Relaxed structures from a DFT study of B on C's site at the Frank partial of interstitial type in C (Fd-3m)

They can include metastable forms and reference structures, such as a clean host or a free molecule. Learned potentials proposed many of the starting structures, and made any amorphous part.

The defect in the perfect supercell (BC575, charge -1), relaxed in r2SCAN:
576
Lattice="13.0796 -12.3316 0 13.0796 12.3316 0 0 0 10.0687" pbc="T T T"
C 13.08 -10.79 0
C 14.532 -10.277 0
C 10.173 -8.734 0
C 14.532 -8.735 0
C 11.626 -8.22 0
C 15.985 -8.222 0
C 7.266 -6.679 0
C 11.626 -6.679 0
C 15.985 -6.68 0.001
C 8.72 -6.165 0
C 13.079 -6.166 0
C 17.437 -6.167 0.001
C 8.719 -4.624 0
C 13.079 -4.624 0
C 17.432 -4.623 0.006
C 5.813 -4.11 0
C 10.173 -4.11 0
C 14.531 -4.111 0
C 5.813 -2.569 0
C 10.173 -2.569 0
C 14.533 -2.569 0
C 23.251 -2.57 -0.001
C 2.906 -2.055 0
C 7.266 -2.055 0
C 11.626 -2.055 0
C 15.986 -2.056 0
C 2.906 -0.514 0
C 7.266 -0.514 0
C 11.626 -0.514 0
C 15.986 -0.514 0
C 20.343 -0.508 0.006
C 24.706 -0.513 0
C -0.001 0 0
C 4.36 0 0
C 8.72 0 0
C 13.08 0 0
C 17.44 0 0
C 21.799 0.003 0.001
C 4.36 1.541 0
C 8.72 1.542 0
C 13.08 1.541 0
C 17.439 1.542 0
C 21.799 1.543 0.001
C 5.813 2.055 0
C 10.174 2.055 0
C 14.533 2.055 0
C 18.892 2.057 0
C 23.253 2.057 0
C 5.813 3.596 0
C 10.173 3.596 0
C 14.533 3.597 0
C 18.892 3.598 0
C 7.266 4.113 0
C 11.627 4.11 0
C 15.986 4.111 0
C 20.346 4.111 0
C 7.267 5.654 -0.001
C 11.626 5.652 0
C 15.986 5.652 0
C 8.726 6.165 0.01
C 13.08 6.166 0
C 17.439 6.166 0
C 8.738 7.694 0.03
C 13.08 7.707 0
C 17.44 7.708 0
C 10.176 8.215 0.01
C 14.533 8.221 0
C 14.533 9.762 0
C 11.624 10.276 0
C 12.353 -10.276 1.259
C 12.353 -8.735 1.259
C 16.713 -8.735 1.259
C 9.446 -8.22 1.259
C 13.805 -8.221 1.259
C 9.446 -6.679 1.259
C 13.805 -6.68 1.259
C 18.166 -6.679 1.258
C 6.54 -6.165 1.259
C 10.899 -6.166 1.259
C 15.258 -6.166 1.259
C 6.54 -4.624 1.258
C 10.899 -4.624 1.259
C 15.256 -4.624 1.26
C 19.62 -4.624 1.256
C 7.993 -4.11 1.258
C 12.352 -4.111 1.259
C 16.707 -4.112 1.26
C 21.081 -4.117 1.264
C 3.633 -2.569 1.258
C 7.993 -2.569 1.258
C 12.353 -2.569 1.259
C 16.712 -2.569 1.259
C 21.073 -2.57 1.256
C 5.087 -2.055 1.259
C 9.446 -2.055 1.258
C 13.806 -2.056 1.259
C 18.167 -2.056 1.257
C 22.526 -2.056 1.258
C 0.727 -0.514 1.259
C 5.087 -0.514 1.259
C 9.446 -0.514 1.258
C 13.806 -0.514 1.259
C 18.166 -0.513 1.259
C 22.526 -0.514 1.258
C 2.18 0 1.259
C 6.54 0 1.259
C 10.9 -0.001 1.258
C 15.26 0 1.259
C 19.619 0.005 1.26
C 23.979 0 1.259
C 2.18 1.541 1.259
C 6.54 1.541 1.259
C 10.9 1.541 1.259
C 15.26 1.541 1.259
C 19.618 1.544 1.26
C 23.979 1.542 1.259
C 3.633 2.055 1.259
C 7.993 2.055 1.259
C 12.353 2.055 1.259
C 16.713 2.056 1.259
C 21.072 2.057 1.259
C 7.994 3.596 1.259
C 12.353 3.596 1.259
C 16.713 3.597 1.259
C 21.072 3.598 1.259
C 5.086 4.111 1.259
C 9.449 4.107 1.262
C 13.807 4.11 1.259
C 18.166 4.111 1.259
C 9.448 5.643 1.261
C 13.807 5.652 1.259
C 18.166 5.653 1.259
C 6.541 6.166 1.257
C 10.902 6.164 1.26
C 15.26 6.166 1.259
C 10.908 7.708 1.261
C 15.26 7.707 1.259
C 12.357 8.22 1.262
C 16.713 8.221 1.258
C 12.354 9.762 1.259
C 13.806 10.276 1.259
C 13.079 -10.79 2.517
C 14.533 -10.276 2.517
C 10.173 -8.735 2.517
C 14.533 -8.735 2.517
C 11.626 -8.221 2.517
C 15.986 -8.221 2.517
C 7.266 -6.679 2.517
C 11.626 -6.68 2.517
C 15.986 -6.68 2.517
C 8.719 -6.165 2.517
C 13.079 -6.166 2.517
C 17.439 -6.166 2.517
C 8.719 -4.624 2.517
C 13.078 -4.624 2.518
C 17.439 -4.624 2.517
C 5.813 -4.11 2.517
C 10.172 -4.111 2.517
C 14.531 -4.111 2.518
C 18.894 -4.112 2.515
C 5.813 -2.569 2.517
C 10.173 -2.569 2.517
C 14.532 -2.569 2.518
C 18.893 -2.57 2.516
C 23.253 -2.569 2.517
C 2.907 -2.055 2.517
C 7.266 -2.055 2.517
C 11.626 -2.056 2.517
C 15.986 -2.055 2.517
C 20.348 -2.056 2.515
C 2.907 -0.514 2.517
C 7.266 -0.514 2.517
C 11.626 -0.515 2.517
C 15.986 -0.514 2.518
C 20.346 -0.513 2.517
C 24.706 -0.514 2.517
C 0 0 2.517
C 4.36 0 2.517
C 8.72 0 2.517
C 13.08 0 2.517
C 17.439 0 2.517
C 21.799 0 2.517
C 4.36 1.541 2.517
C 8.72 1.541 2.517
C 13.08 1.541 2.517
C 17.439 1.542 2.518
C 21.799 1.542 2.517
C 5.813 2.055 2.517
C 10.174 2.053 2.518
C 14.533 2.055 2.517
C 18.892 2.057 2.518
C 23.252 2.055 2.517
C 5.813 3.597 2.517
C 10.174 3.593 2.518
C 14.533 3.596 2.517
C 18.892 3.598 2.518
C 7.267 4.111 2.517
C 11.627 4.109 2.518
C 15.986 4.111 2.517
C 20.346 4.112 2.517
C 7.267 5.652 2.517
C 11.628 5.651 2.518
C 15.987 5.652 2.517
C 8.721 6.164 2.518
C 13.081 6.165 2.518
C 17.44 6.166 2.517
C 8.718 7.708 2.522
C 13.083 7.707 2.518
C 17.44 7.708 2.517
C 10.175 8.22 2.518
C 14.535 8.221 2.518
C 14.534 9.763 2.517
C 11.626 10.276 2.517
C 12.352 -10.276 3.776
C 12.353 -8.735 3.776
C 16.713 -8.735 3.776
C 9.446 -8.221 3.776
C 13.806 -8.221 3.776
C 9.446 -6.679 3.776
C 13.806 -6.68 3.776
C 18.166 -6.679 3.776
C 6.54 -6.165 3.776
C 10.899 -6.166 3.776
C 15.259 -6.166 3.776
C 6.54 -4.624 3.776
C 10.899 -4.624 3.776
C 15.258 -4.624 3.776
C 19.619 -4.624 3.776
C 7.993 -4.11 3.776
C 12.351 -4.111 3.776
C 16.712 -4.111 3.776
C 21.075 -4.113 3.776
C 3.634 -2.569 3.776
C 7.993 -2.569 3.776
C 12.352 -2.569 3.776
C 16.713 -2.569 3.776
C 21.072 -2.569 3.776
C 5.087 -2.055 3.776
C 9.446 -2.055 3.776
C 13.806 -2.055 3.776
C 18.167 -2.056 3.776
C 22.526 -2.056 3.776
C 0.727 -0.514 3.776
C 5.087 -0.514 3.776
C 9.446 -0.514 3.776
C 13.806 -0.514 3.776
C 18.166 -0.514 3.776
C 22.526 -0.514 3.776
C 2.18 0 3.776
C 6.54 0 3.776
C 10.9 -0.001 3.776
C 15.259 0 3.776
C 19.62 0 3.776
C 23.979 0 3.776
C 2.18 1.541 3.776
C 6.54 1.541 3.776
C 10.9 1.539 3.776
C 15.259 1.541 3.776
C 19.619 1.542 3.776
C 23.979 1.541 3.776
C 3.633 2.055 3.776
C 7.993 2.055 3.776
C 12.354 2.054 3.776
C 16.713 2.056 3.776
C 21.072 2.056 3.776
C 7.993 3.596 3.776
C 12.354 3.595 3.776
C 16.713 3.597 3.776
C 21.072 3.597 3.776
C 5.087 4.111 3.776
C 9.448 4.109 3.776
C 13.807 4.11 3.776
C 18.166 4.112 3.776
C 9.447 5.65 3.776
C 13.808 5.652 3.776
C 18.166 5.653 3.776
C 6.54 6.166 3.776
C 10.901 6.165 3.776
C 15.261 6.166 3.776
C 10.901 7.708 3.776
C 15.262 7.707 3.776
C 12.355 8.22 3.776
C 16.714 8.221 3.776
C 12.354 9.762 3.776
C 13.807 10.276 3.776
C 13.079 -10.79 5.034
C 14.533 -10.276 5.034
C 10.173 -8.735 5.034
C 14.533 -8.735 5.034
C 11.626 -8.221 5.034
C 15.986 -8.221 5.034
C 7.266 -6.679 5.034
C 11.626 -6.68 5.034
C 15.986 -6.68 5.034
C 8.719 -6.165 5.034
C 13.079 -6.166 5.034
C 17.439 -6.166 5.035
C 8.719 -4.624 5.034
C 13.078 -4.624 5.034
C 17.439 -4.624 5.034
C 5.813 -4.11 5.034
C 10.172 -4.111 5.034
C 14.531 -4.111 5.034
C 18.894 -4.112 5.036
C 5.813 -2.569 5.034
C 10.173 -2.569 5.034
C 14.532 -2.569 5.034
C 18.894 -2.57 5.035
C 23.253 -2.569 5.035
C 2.907 -2.055 5.034
C 7.266 -2.055 5.034
C 11.626 -2.056 5.034
C 15.986 -2.055 5.034
C 20.348 -2.056 5.036
C 2.907 -0.514 5.034
C 7.266 -0.514 5.034
C 11.626 -0.515 5.035
C 15.986 -0.514 5.034
C 20.345 -0.513 5.034
C 24.706 -0.514 5.034
C 0 0 5.034
C 4.36 0 5.034
C 8.72 0 5.034
C 13.08 0 5.034
C 17.439 0 5.034
C 21.799 0 5.035
C 4.36 1.541 5.034
C 8.72 1.541 5.034
C 13.08 1.541 5.034
C 17.439 1.542 5.034
C 21.799 1.542 5.034
C 5.813 2.055 5.034
C 10.174 2.053 5.034
C 14.533 2.055 5.034
C 18.892 2.057 5.034
C 23.252 2.055 5.034
C 5.813 3.597 5.034
C 10.174 3.593 5.033
C 14.533 3.596 5.034
C 18.892 3.598 5.034
C 7.267 4.111 5.034
C 11.627 4.109 5.034
C 15.986 4.111 5.034
C 20.346 4.112 5.034
C 7.267 5.652 5.035
C 11.628 5.651 5.034
C 15.987 5.652 5.034
C 8.721 6.164 5.033
C 13.081 6.165 5.034
C 17.44 6.166 5.034
C 8.718 7.708 5.029
C 13.083 7.707 5.033
C 17.44 7.708 5.035
C 10.175 8.22 5.033
C 14.535 8.221 5.034
C 14.534 9.763 5.034
C 11.626 10.276 5.034
C 12.353 -10.276 6.293
C 12.353 -8.735 6.293
C 16.713 -8.735 6.293
C 9.446 -8.22 6.293
C 13.805 -8.221 6.293
C 9.446 -6.679 6.293
C 13.805 -6.68 6.293
C 18.166 -6.679 6.293
C 6.54 -6.165 6.293
C 10.899 -6.166 6.293
C 15.258 -6.166 6.293
C 6.54 -4.624 6.293
C 10.899 -4.624 6.293
C 15.256 -4.624 6.291
C 19.62 -4.624 6.296
C 7.993 -4.11 6.293
C 12.352 -4.111 6.293
C 16.707 -4.112 6.292
C 21.081 -4.117 6.287
C 3.633 -2.569 6.293
C 7.993 -2.569 6.293
C 12.353 -2.569 6.293
C 16.712 -2.569 6.293
C 21.073 -2.57 6.295
C 5.087 -2.055 6.293
C 9.446 -2.055 6.293
C 13.806 -2.056 6.293
C 18.167 -2.056 6.295
C 22.525 -2.056 6.294
C 0.727 -0.514 6.293
C 5.087 -0.514 6.293
C 9.446 -0.514 6.293
C 13.806 -0.514 6.293
C 18.166 -0.513 6.293
C 22.526 -0.514 6.293
C 2.18 0 6.293
C 6.54 0 6.293
C 10.9 -0.001 6.293
C 15.26 0 6.293
C 19.619 0.005 6.292
C 23.979 0 6.293
C 2.18 1.541 6.293
C 6.54 1.541 6.293
C 10.9 1.54 6.293
C 15.26 1.541 6.293
C 19.618 1.544 6.291
C 23.979 1.542 6.293
C 3.633 2.055 6.293
C 7.993 2.055 6.293
C 12.353 2.055 6.293
C 16.713 2.056 6.293
C 21.072 2.057 6.293
C 7.994 3.596 6.293
C 12.353 3.596 6.293
C 16.713 3.597 6.293
C 21.072 3.598 6.293
C 5.086 4.111 6.293
C 9.449 4.107 6.29
C 13.807 4.11 6.293
C 18.166 4.111 6.293
C 9.448 5.643 6.291
C 13.807 5.652 6.293
C 18.166 5.653 6.293
C 6.541 6.167 6.294
C 10.902 6.164 6.291
C 15.26 6.166 6.293
C 10.908 7.708 6.291
C 15.26 7.707 6.293
C 12.357 8.22 6.29
C 16.713 8.221 6.293
C 12.354 9.762 6.293
C 13.806 10.276 6.293
C 17.432 -4.623 7.546
C 20.343 -0.508 7.546
C 8.726 6.165 7.542
C 8.738 7.694 7.521
C 10.176 8.215 7.542
C 13.08 -10.79 7.551
C 14.532 -10.277 7.551
C 10.173 -8.734 7.551
C 14.533 -8.735 7.551
C 11.626 -8.22 7.551
C 15.985 -8.222 7.551
C 7.266 -6.679 7.551
C 11.626 -6.679 7.551
C 15.985 -6.68 7.551
C 8.72 -6.165 7.551
C 13.079 -6.166 7.551
C 17.437 -6.167 7.551
C 8.719 -4.624 7.552
C 13.079 -4.624 7.551
C 5.813 -4.11 7.552
C 10.173 -4.11 7.552
C 14.531 -4.111 7.551
C 18.882 -4.116 7.555
C 5.813 -2.569 7.552
C 10.173 -2.569 7.552
C 14.533 -2.569 7.551
C 18.894 -2.57 7.553
C 23.251 -2.57 7.552
C 2.906 -2.055 7.552
C 7.266 -2.055 7.552
C 11.626 -2.055 7.552
C 15.986 -2.056 7.552
C 20.348 -2.044 7.555
C 2.906 -0.514 7.551
C 7.266 -0.514 7.552
C 11.626 -0.514 7.552
C 15.986 -0.514 7.551
C 24.706 -0.513 7.552
C 0 0 7.551
C 4.36 0 7.551
C 8.72 0 7.552
C 13.08 0 7.552
C 17.44 0 7.552
C 21.799 0.003 7.551
C 4.36 1.541 7.551
C 8.72 1.542 7.552
C 13.08 1.541 7.552
C 17.439 1.542 7.551
C 21.799 1.543 7.551
C 5.813 2.055 7.551
C 10.174 2.055 7.552
C 14.533 2.055 7.552
C 18.892 2.057 7.551
C 23.253 2.057 7.551
C 5.813 3.596 7.552
C 10.173 3.596 7.551
C 14.533 3.597 7.552
C 18.892 3.598 7.551
C 7.266 4.112 7.551
C 11.627 4.11 7.551
C 15.986 4.111 7.552
C 20.346 4.111 7.551
C 7.267 5.654 7.553
C 11.626 5.652 7.552
C 15.986 5.652 7.552
C 13.08 6.166 7.551
C 17.439 6.166 7.552
C 13.08 7.707 7.551
C 17.44 7.708 7.552
C 14.533 8.221 7.551
C 14.533 9.762 7.552
C 11.624 10.276 7.551
C 12.353 -10.275 8.81
C 12.353 -8.734 8.81
C 16.711 -8.738 8.81
C 9.446 -8.22 8.81
C 13.806 -8.221 8.81
C 9.446 -6.679 8.81
C 13.806 -6.679 8.81
C 18.162 -6.688 8.81
C 6.54 -6.165 8.81
C 10.899 -6.166 8.81
C 15.259 -6.166 8.81
C 19.607 -6.166 8.81
C 6.54 -4.624 8.81
C 10.899 -4.624 8.81
C 15.258 -4.624 8.81
C 19.583 -4.637 8.81
C 7.993 -4.11 8.81
C 12.352 -4.111 8.81
C 16.71 -4.111 8.81
B 21.073 -4.111 8.811
C 3.633 -2.569 8.81
C 7.993 -2.569 8.81
C 12.353 -2.569 8.81
C 16.713 -2.569 8.81
C 21.073 -2.531 8.81
C 5.086 -2.055 8.81
C 9.446 -2.055 8.81
C 13.806 -2.056 8.81
C 18.167 -2.056 8.81
C 22.522 -2.044 8.81
C 0.726 -0.514 8.81
C 5.087 -0.514 8.81
C 9.446 -0.514 8.81
C 13.806 -0.514 8.81
C 18.166 -0.514 8.81
C 22.532 -0.508 8.81
C 2.179 -0.001 8.81
C 6.54 0 8.81
C 10.9 0 8.81
C 15.26 0 8.81
C 19.619 0.003 8.81
C 23.981 0.005 8.81
C 2.179 1.54 8.81
C 6.54 1.542 8.81
C 10.9 1.541 8.81
C 15.26 1.541 8.81
C 19.619 1.543 8.81
C 23.981 1.544 8.81
C 3.632 2.054 8.81
C 7.993 2.056 8.81
C 12.353 2.055 8.81
C 16.713 2.055 8.81
C 21.073 2.056 8.81
C 7.993 3.598 8.81
C 12.353 3.596 8.81
C 16.713 3.597 8.81
C 21.073 3.597 8.81
C 5.082 4.107 8.81
C 9.447 4.112 8.81
C 13.806 4.111 8.81
C 18.166 4.111 8.81
C 9.446 5.654 8.81
C 13.806 5.652 8.81
C 18.166 5.652 8.81
C 10.899 6.166 8.81
C 15.26 6.166 8.81
C 10.897 7.707 8.81
C 15.26 7.707 8.81
C 12.351 8.22 8.81
C 16.713 8.221 8.81
C 12.351 9.762 8.81
C 13.805 10.276 8.81
C 18.882 -4.116 10.065
C 18.894 -2.57 10.067
C 20.348 -2.044 10.065
